Relaxed structures: Fm-3m Al(111) on P6/mmm BaAg5(11-21)

24 cells of Al(111) on 3 of BaAg5(11-21), with [4-3-1] along [1-100]; the film is strained by +0.9% and −1.6% in the plane and +0.5% along its normal. The learned potential PET-MAD placed the film on the substrate, for up to three pairs of terminations. DFT then relaxed up to 6 Å on each side of the interface, with the rest of the substrate held and the rest of the film rigid, and the same atoms of each slab alone.

The interface (Ag75Al144Ba15), relaxed in r2SCAN+rVV10:
234
Lattice="6.8911 7.369 0 -15.2657 7.369 0 0 0 38.4" pbc="T T F"
Ag -6.982 6.526 6.927
Ag 0.404 6.526 6.927
Ag -7.476 13.895 6.927
Ba -4.488 4.193 7.521
Ba 2.898 4.193 7.521
Ba -4.982 11.562 7.521
Ag 0.523 1.746 7.81
Ag -9.589 6.731 7.808
Ag -2.204 6.731 7.808
Ag 5.182 6.731 7.808
Ag -7.357 9.115 7.81
Ag 0.028 9.115 7.81
Ag -8.181 4.251 7.861
Ag -0.795 4.251 7.861
Ag -12.177 7.875 7.859
Ag -4.792 7.875 7.859
Ag 2.594 7.875 7.859
Ag -8.675 11.62 7.861
Ag -2.032 1.898 8.964
Ag -9.912 9.267 8.964
Ag -2.527 9.267 8.964
Ag 0.277 3.178 10.247
Ag -2.326 4.393 10.229
Ag -11.032 6.88 10.249
Ba -7.348 6.87 10.244
Ag -3.647 6.88 10.249
Ba 0.038 6.87 10.244
Ag 3.739 6.88 10.249
Ag -12.419 9.398 10.227
Ag -5.033 9.398 10.227
Ag 2.353 9.398 10.227
Ag -7.603 10.547 10.247
Ag -0.217 10.547 10.247
Ag -10.206 11.762 10.229
Ag -2.82 11.762 10.229
Ba -7.842 14.239 10.244
Ag -4.851 4.533 11.44
Ag 2.535 4.533 11.44
Ag -5.345 11.902 11.44
Ba -2.297 2.148 12.672
Ag 1.396 2.148 12.672
Ag -7.386 4.604 12.672
Ag 0 4.604 12.672
Ag -9.93 5.833 12.672
Ag -2.544 5.833 12.672
Ag 4.841 5.833 12.672
Ag -12.474 7.061 12.672
Ag -5.089 7.061 12.672
Ag 2.297 7.061 12.672
Ba -10.177 9.517 12.672
Ag -6.484 9.517 12.672
Ba -2.792 9.517 12.672
Ag 0.901 9.517 12.672
Ag -7.88 11.973 12.672
Ag -7.685 7.129 13.838
Ag -8.122 14.544 13.825
Ag -0.266 7.165 13.853
Ba -5.6 11.995 15
Ag -0.007 2.37 15.09
Ag -8.931 4.692 15.126
Ba -5.095 4.76 15.139
Ag -1.444 4.78 15.124
Ba 2.359 4.845 15.111
Ag -10.327 7.178 15.111
Ag -5.37 8.431 15.139
Ag 2.098 8.534 15.146
Ag -12.691 8.646 15.083
Ag -7.901 9.645 15.093
Ag -0.519 9.697 15.137
Ag -9.254 12.156 15.095
Ag -2.819 7.225 15.163
Ag 4.666 7.261 15.158
Ag -10.475 9.917 16.17
Ag -2.551 2.47 16.279
Ag -3.154 9.778 16.321
Ba -7.832 7.003 17.221
Ba -14.706 7.144 17.19
Ba -0.187 7.143 17.269
Ag -0.313 3.476 17.65
Ag -11.373 7.816 17.645
Ag -3.786 12.388 17.619
Ag -4.963 2.636 17.719
Ag 2.452 2.945 17.732
Ag -2.852 4.946 17.661
Ag -4.17 7.435 17.651
Ag 3.52 7.54 17.666
Ag -5.621 9.841 17.652
Ag -8.262 10.56 17.681
Ag -0.986 10.758 17.7
Ag -10.451 12.413 17.654
Al -5.764 11.642 19.64
Al -9.863 9.111 19.702
Al -2.975 1.813 19.8
Al 1.172 4.246 19.783
Al -4.329 4.258 19.832
Al 5.257 6.737 19.85
Al -0.195 1.747 19.936
Al 3.873 4.145 19.925
Al -1.546 4.246 19.923
Al -7.011 4.354 19.939
Al -11.196 6.577 19.902
Al -5.675 6.748 19.92
Al -2.874 6.69 19.857
Al 2.491 6.66 19.92
Al -1.569 9.128 19.902
Al -7.131 9.192 19.895
Al -4.302 9.169 19.891
Al -2.847 11.573 19.912
Al -8.606 11.73 19.934
Al -12.659 8.975 19.959
Al 1.134 9.114 20.034
Al -7.141 14.011 20.234
Al -8.459 6.735 20.275
Al -0.189 6.687 20.323
Al -1.55 0.951 22.247
Al -2.944 3.396 22.224
Al -0.156 3.407 22.223
Al -4.31 5.879 22.223
Al 3.97 5.866 22.226
Al -11.243 8.292 22.238
Al -5.708 8.337 22.24
Al -9.914 10.761 22.221
Al -7.108 10.803 22.184
Al -4.343 10.783 22.219
Al -5.69 3.431 22.263
Al 2.593 3.391 22.259
Al -9.87 5.848 22.337
Al -14.032 8.336 22.345
Al -2.935 8.32 22.255
Al 2.585 8.313 22.253
Al -8.493 8.392 22.338
Al -1.563 10.793 22.265
Al -8.557 13.213 22.343
Al -5.71 13.201 22.322
Al -1.594 5.832 22.358
Al 1.241 5.832 22.37
Al -7.054 5.875 22.37
Al -0.186 8.374 22.387
Al -0.147 0.128 24.603
Al -4.313 2.584 24.603
Al -1.543 2.584 24.603
Al 1.227 2.584 24.603
Al -8.478 5.04 24.603
Al -5.708 5.04 24.603
Al -2.939 5.04 24.603
Al -0.169 5.04 24.603
Al 2.6 5.04 24.603
Al -12.643 7.497 24.603
Al -9.874 7.497 24.603
Al -7.104 7.497 24.603
Al -4.335 7.497 24.603
Al -1.565 7.497 24.603
Al 1.205 7.497 24.603
Al 3.974 7.497 24.603
Al -11.27 9.953 24.603
Al -8.5 9.953 24.603
Al -5.73 9.953 24.603
Al -2.961 9.953 24.603
Al -0.191 9.953 24.603
Al -9.896 12.409 24.603
Al -7.126 12.409 24.603
Al -4.356 12.409 24.603
Al -2.924 1.765 26.911
Al -0.155 1.765 26.911
Al -7.09 4.222 26.911
Al -4.32 4.222 26.911
Al -1.55 4.222 26.911
Al 1.219 4.222 26.911
Al -11.255 6.678 26.911
Al -8.485 6.678 26.911
Al -5.716 6.678 26.911
Al -2.946 6.678 26.911
Al -0.177 6.678 26.911
Al 2.593 6.678 26.911
Al 5.363 6.678 26.911
Al -12.651 9.134 26.911
Al -9.881 9.134 26.911
Al -7.111 9.134 26.911
Al -4.342 9.134 26.911
Al -1.572 9.134 26.911
Al 1.197 9.134 26.911
Al -11.277 11.591 26.911
Al -8.507 11.591 26.911
Al -5.738 11.591 26.911
Al -2.968 11.591 26.911
Al -7.133 14.047 26.911
Al -1.537 0.927 29.212
Al -5.702 3.384 29.212
Al -2.933 3.384 29.212
Al -0.163 3.384 29.212
Al 2.607 3.384 29.212
Al -9.868 5.84 29.212
Al -7.098 5.84 29.212
Al -4.328 5.84 29.212
Al -1.559 5.84 29.212
Al 1.211 5.84 29.212
Al 3.98 5.84 29.212
Al -14.033 8.296 29.212
Al -11.263 8.296 29.212
Al -8.494 8.296 29.212
Al -5.724 8.296 29.212
Al -2.955 8.296 29.212
Al -0.185 8.296 29.212
Al 2.585 8.296 29.212
Al -9.89 10.753 29.212
Al -7.12 10.753 29.212
Al -4.35 10.753 29.212
Al -1.581 10.753 29.212
Al -8.516 13.209 29.212
Al -5.746 13.209 29.212
Al -0.154 0.092 31.536
Al -4.319 2.549 31.536
Al -1.549 2.549 31.536
Al 1.22 2.549 31.536
Al -8.484 5.005 31.536
Al -5.715 5.005 31.536
Al -2.945 5.005 31.536
Al -0.176 5.005 31.536
Al 2.594 5.005 31.536
Al -12.65 7.462 31.536
Al -9.88 7.462 31.536
Al -7.11 7.462 31.536
Al -4.341 7.462 31.536
Al -1.571 7.461 31.536
Al 1.198 7.461 31.536
Al 3.968 7.461 31.536
Al -11.276 9.918 31.536
Al -8.506 9.918 31.536
Al -5.737 9.918 31.536
Al -2.967 9.918 31.536
Al -0.197 9.918 31.536
Al -9.902 12.374 31.536
Al -7.132 12.374 31.536
Al -4.363 12.374 31.536

The strained slab of Fm-3m Al(111) alone (Al144), relaxed in r2SCAN+rVV10:
144
Lattice="6.8911 7.369 0 -15.2657 7.369 0 0 0 25.6" pbc="T T F"
Al -2.919 1.786 6.988
Al -0.149 1.785 6.988
Al -7.084 4.242 6.988
Al -4.314 4.242 6.988
Al -1.545 4.242 6.988
Al 1.225 4.242 6.988
Al -11.249 6.698 6.988
Al -8.48 6.698 6.988
Al -5.71 6.698 6.988
Al -2.941 6.698 6.988
Al -0.171 6.698 6.988
Al 2.599 6.698 6.988
Al 5.368 6.698 6.988
Al -12.645 9.155 6.988
Al -9.876 9.155 6.988
Al -7.106 9.155 6.988
Al -4.336 9.154 6.988
Al -1.567 9.155 6.988
Al 1.203 9.154 6.988
Al -11.271 11.611 6.988
Al -8.502 11.611 6.988
Al -5.732 11.611 6.988
Al -2.962 11.611 6.988
Al -7.128 14.067 6.988
Al -1.53 0.962 9.34
Al -5.695 3.418 9.34
Al -2.926 3.418 9.34
Al -0.156 3.418 9.34
Al 2.614 3.418 9.34
Al -9.861 5.875 9.34
Al -7.091 5.875 9.34
Al -4.321 5.875 9.34
Al -1.552 5.875 9.34
Al 1.218 5.874 9.34
Al 3.987 5.875 9.34
Al -14.026 8.331 9.34
Al -11.256 8.331 9.34
Al -8.487 8.331 9.34
Al -5.717 8.331 9.34
Al -2.948 8.331 9.34
Al -0.178 8.331 9.34
Al 2.592 8.331 9.34
Al -9.883 10.787 9.34
Al -7.113 10.787 9.34
Al -4.343 10.787 9.34
Al -1.574 10.787 9.34
Al -8.509 13.243 9.34
Al -5.739 13.243 9.34
Al -0.151 0.127 11.647
Al -4.317 2.583 11.647
Al -1.547 2.583 11.647
Al 1.223 2.583 11.647
Al -8.482 5.04 11.647
Al -5.713 5.04 11.647
Al -2.943 5.04 11.647
Al -0.173 5.04 11.647
Al 2.596 5.04 11.647
Al -12.647 7.496 11.647
Al -9.878 7.496 11.647
Al -7.108 7.496 11.647
Al -4.339 7.496 11.647
Al -1.569 7.496 11.647
Al 1.201 7.496 11.647
Al 3.97 7.496 11.647
Al -11.274 9.953 11.647
Al -8.504 9.953 11.647
Al -5.734 9.953 11.647
Al -2.965 9.953 11.647
Al -0.195 9.952 11.647
Al -9.9 12.409 11.647
Al -7.13 12.409 11.647
Al -4.361 12.409 11.647
Al -2.928 1.765 13.954
Al -0.159 1.765 13.954
Al -7.094 4.221 13.954
Al -4.324 4.221 13.954
Al -1.554 4.221 13.954
Al 1.215 4.221 13.954
Al -11.259 6.677 13.954
Al -8.489 6.677 13.954
Al -5.72 6.677 13.954
Al -2.95 6.677 13.954
Al -0.181 6.677 13.954
Al 2.589 6.677 13.954
Al 5.359 6.677 13.954
Al -12.655 9.134 13.954
Al -9.885 9.134 13.954
Al -7.116 9.134 13.954
Al -4.346 9.134 13.954
Al -1.576 9.134 13.954
Al 1.193 9.134 13.954
Al -11.281 11.59 13.954
Al -8.511 11.59 13.954
Al -5.742 11.59 13.954
Al -2.972 11.59 13.954
Al -7.138 14.046 13.954
Al -1.541 0.927 16.256
Al -5.706 3.383 16.256
Al -2.937 3.383 16.256
Al -0.167 3.383 16.256
Al 2.603 3.383 16.256
Al -9.872 5.839 16.256
Al -7.102 5.839 16.256
Al -4.332 5.839 16.256
Al -1.563 5.839 16.256
Al 1.207 5.839 16.256
Al 3.976 5.839 16.256
Al -14.037 8.296 16.256
Al -11.268 8.296 16.256
Al -8.498 8.296 16.256
Al -5.728 8.296 16.256
Al -2.959 8.296 16.256
Al -0.189 8.296 16.256
Al 2.581 8.296 16.256
Al -9.894 10.752 16.256
Al -7.124 10.752 16.256
Al -4.354 10.752 16.256
Al -1.585 10.752 16.256
Al -8.52 13.208 16.256
Al -5.75 13.208 16.256
Al -0.158 0.092 18.579
Al -4.323 2.548 18.579
Al -1.553 2.548 18.579
Al 1.216 2.548 18.579
Al -8.488 5.005 18.579
Al -5.719 5.005 18.579
Al -2.949 5.005 18.579
Al -0.18 5.005 18.579
Al 2.59 5.005 18.579
Al -12.654 7.461 18.579
Al -9.884 7.461 18.579
Al -7.114 7.461 18.579
Al -4.345 7.461 18.579
Al -1.575 7.461 18.579
Al 1.194 7.461 18.579
Al 3.964 7.461 18.579
Al -11.28 9.917 18.579
Al -8.51 9.917 18.579
Al -5.741 9.917 18.579
Al -2.971 9.917 18.579
Al -0.202 9.917 18.579
Al -9.906 12.373 18.579
Al -7.137 12.373 18.579
Al -4.367 12.373 18.579

The interface (Ag75Al144Ba15), relaxed in r2SCAN+rVV10:
234
Lattice="6.8911 7.369 0 -15.2657 7.369 0 0 0 38.4" pbc="T T F"
Ba -1.804 1.683 7.176
Ba -9.684 9.052 7.176
Ba -2.299 9.052 7.176
Ag -6.713 4.143 7.343
Ag 0.673 4.143 7.343
Ag -11.97 6.421 7.345
Ag -4.585 6.421 7.345
Ag 2.801 6.421 7.345
Ag -7.207 11.512 7.343
Ag -9.41 5.323 7.422
Ag -2.025 5.323 7.422
Ag -13.326 9.03 7.422
Ag -5.941 9.03 7.422
Ag 1.445 9.03 7.422
Ag -9.905 12.692 7.422
Ag -7.099 6.636 8.552
Ag 0.287 6.636 8.552
Ag -7.594 14.005 8.552
Ag 0.469 1.773 9.798
Ag -8.251 4.26 9.775
Ba -4.563 4.265 9.79
Ag -0.865 4.26 9.775
Ba 2.823 4.265 9.79
Ag -9.617 6.783 9.798
Ag -2.231 6.783 9.798
Ag 5.154 6.783 9.798
Ag -12.188 7.947 9.772
Ag -4.802 7.947 9.772
Ag 2.584 7.947 9.772
Ag -7.411 9.142 9.798
Ag -0.025 9.142 9.798
Ag -8.745 11.629 9.775
Ba -5.058 11.634 9.79
Ag -2.068 1.931 10.976
Ag -9.948 9.3 10.976
Ag -2.563 9.3 10.976
Ag 0.247 3.222 12.222
Ag -2.297 4.45 12.222
Ag -11.078 6.907 12.222
Ba -7.386 6.907 12.222
Ag -3.693 6.907 12.222
Ba 0 6.907 12.222
Ag 3.693 6.907 12.222
Ag -12.474 9.363 12.222
Ag -5.089 9.363 12.222
Ag 2.297 9.363 12.222
Ag -7.633 10.591 12.222
Ag -0.247 10.591 12.222
Ag -10.177 11.819 12.222
Ag -2.792 11.819 12.222
Ba -7.88 14.276 12.222
Ag 2.509 4.529 13.398
Ag -4.865 4.58 13.392
Ag -5.361 11.927 13.42
Ba -2.657 9.501 14.544
Ba -2.279 2.06 14.589
Ag -0.125 4.596 14.631
Ag -7.445 4.659 14.624
Ag 2.24 7.101 14.56
Ag -5.08 7.251 14.601
Ba -10.112 9.439 14.569
Ag 1.309 2.132 14.7
Ag -9.936 5.917 14.735
Ag -2.553 5.946 14.665
Ag 4.777 5.88 14.74
Ag -12.524 7.119 14.668
Ag -6.565 9.586 14.713
Ag 0.883 9.574 14.689
Ag -7.978 12.009 14.665
Ag -7.605 7.215 15.87
Ag -0.26 7.213 15.858
Ag -8.236 14.519 15.912
Ba 2.264 4.689 16.839
Ba -5.013 4.897 16.805
Ba -5.486 12.06 16.888
Ag 2.059 8.258 17.071
Ag -0.162 2.366 17.184
Ag -1.314 5.014 17.217
Ag -2.761 7.36 17.195
Ag -5.39 8.46 17.236
Ag -8.497 4.895 17.263
Ag -12.986 8.219 17.303
Ag -7.968 9.652 17.331
Ag -0.278 9.713 17.322
Ag -9.29 12.209 17.252
Ag -9.991 7.245 17.361
Ag 4.618 7.296 17.429
Ag -10.755 9.861 17.701
Ag -3.035 9.987 17.7
Ag -2.861 2.743 17.784
Al 0.2 6.404 19.392
Al -8.069 6.436 19.478
Al -8.037 11.358 19.547
Al 0.332 1.472 19.643
Al -1.095 3.869 19.596
Al -6.767 3.99 19.625
Al -2.562 6.312 19.634
Al 5.843 6.401 19.633
Al -1.259 8.812 19.646
Al -6.687 8.898 19.621
Al 1.536 8.958 19.553
Al -10.888 6.435 19.74
Al 2.944 6.493 19.664
Al -9.409 8.846 19.71
Al -4.006 8.802 19.736
Al -12.215 8.972 19.733
Al -10.888 11.465 19.722
Al -6.7 13.823 19.653
Al -5.344 6.418 19.79
Al -2.627 11.428 19.766
Al -2.45 1.387 19.869
Al -3.961 3.956 19.877
Al 1.607 4.015 19.942
Al -5.336 11.349 19.995
Al -1.137 5.575 21.943
Al -5.33 3.111 22.042
Al -9.45 5.628 22.022
Al -6.71 5.595 22.024
Al 4.402 5.63 22.018
Al -8.07 8.046 22.001
Al -2.55 8.029 22.017
Al 0.205 8.037 21.954
Al -13.608 8.072 22.021
Al -10.838 8.076 22.024
Al -5.326 8.054 22.044
Al 2.964 8.051 22.021
Al -9.461 10.534 21.985
Al -1.178 10.506 21.991
Al -8.085 12.964 21.997
Al -1.091 0.667 22.069
Al -2.515 3.132 22.064
Al 0.227 3.13 22.061
Al -3.911 5.603 22.079
Al 1.603 5.645 22.077
Al -12.226 10.533 22.087
Al -6.739 10.494 22.077
Al -3.921 10.499 22.099
Al -5.337 13.018 22.115
Al -3.905 2.321 24.353
Al -1.136 2.321 24.353
Al 1.634 2.321 24.353
Al -8.07 4.777 24.353
Al -5.301 4.777 24.353
Al -2.531 4.777 24.353
Al 0.238 4.777 24.353
Al 3.008 4.777 24.353
Al -12.236 7.234 24.353
Al -9.466 7.234 24.353
Al -6.697 7.234 24.353
Al -3.927 7.234 24.353
Al -1.157 7.234 24.353
Al 1.612 7.234 24.353
Al 4.382 7.234 24.353
Al -10.862 9.69 24.353
Al -8.092 9.69 24.353
Al -5.323 9.69 24.353
Al -2.553 9.69 24.353
Al 0.216 9.69 24.353
Al -9.488 12.146 24.353
Al -6.719 12.146 24.353
Al -3.949 12.146 24.353
Al -8.114 14.603 24.353
Al -2.517 1.502 26.66
Al 0.253 1.502 26.66
Al -6.682 3.959 26.66
Al -3.912 3.959 26.66
Al -1.143 3.959 26.66
Al 1.627 3.959 26.66
Al -10.847 6.415 26.66
Al -8.078 6.415 26.66
Al -5.308 6.415 26.66
Al -2.539 6.415 26.66
Al 0.231 6.415 26.66
Al 3.001 6.415 26.66
Al 5.77 6.415 26.66
Al -12.243 8.871 26.66
Al -9.473 8.871 26.66
Al -6.704 8.871 26.66
Al -3.934 8.871 26.66
Al -1.165 8.871 26.66
Al 1.605 8.871 26.66
Al -10.869 11.328 26.66
Al -8.1 11.328 26.66
Al -5.33 11.328 26.66
Al -2.56 11.328 26.66
Al -6.726 13.784 26.66
Al -1.129 0.664 28.962
Al -5.295 3.121 28.962
Al -2.525 3.12 28.962
Al 0.244 3.12 28.962
Al -9.46 5.577 28.962
Al -6.691 5.577 28.962
Al -3.921 5.577 28.962
Al -1.151 5.577 28.962
Al 1.618 5.577 28.962
Al 4.388 5.577 28.962
Al -13.625 8.033 28.962
Al -10.856 8.033 28.962
Al -8.086 8.033 28.962
Al -5.317 8.033 28.962
Al -2.547 8.033 28.962
Al 0.223 8.033 28.962
Al 2.992 8.033 28.962
Al -12.252 10.489 28.962
Al -9.482 10.489 28.962
Al -6.712 10.489 28.962
Al -3.943 10.489 28.962
Al -1.173 10.489 28.962
Al -8.108 12.946 28.962
Al -5.339 12.946 28.962
Al -3.911 2.286 31.285
Al -1.142 2.286 31.285
Al 1.628 2.286 31.285
Al -8.077 4.742 31.285
Al -5.307 4.742 31.285
Al -2.538 4.742 31.285
Al 0.232 4.742 31.285
Al 3.002 4.742 31.285
Al -12.242 7.198 31.285
Al -9.473 7.198 31.285
Al -6.703 7.198 31.285
Al -3.933 7.198 31.285
Al -1.164 7.198 31.285
Al 1.606 7.198 31.285
Al 4.376 7.198 31.285
Al -10.868 9.655 31.285
Al -8.099 9.655 31.285
Al -5.329 9.655 31.285
Al -2.559 9.655 31.285
Al 0.21 9.655 31.285
Al -9.495 12.111 31.285
Al -6.725 12.111 31.285
Al -3.955 12.111 31.285
Al -8.121 14.567 31.285
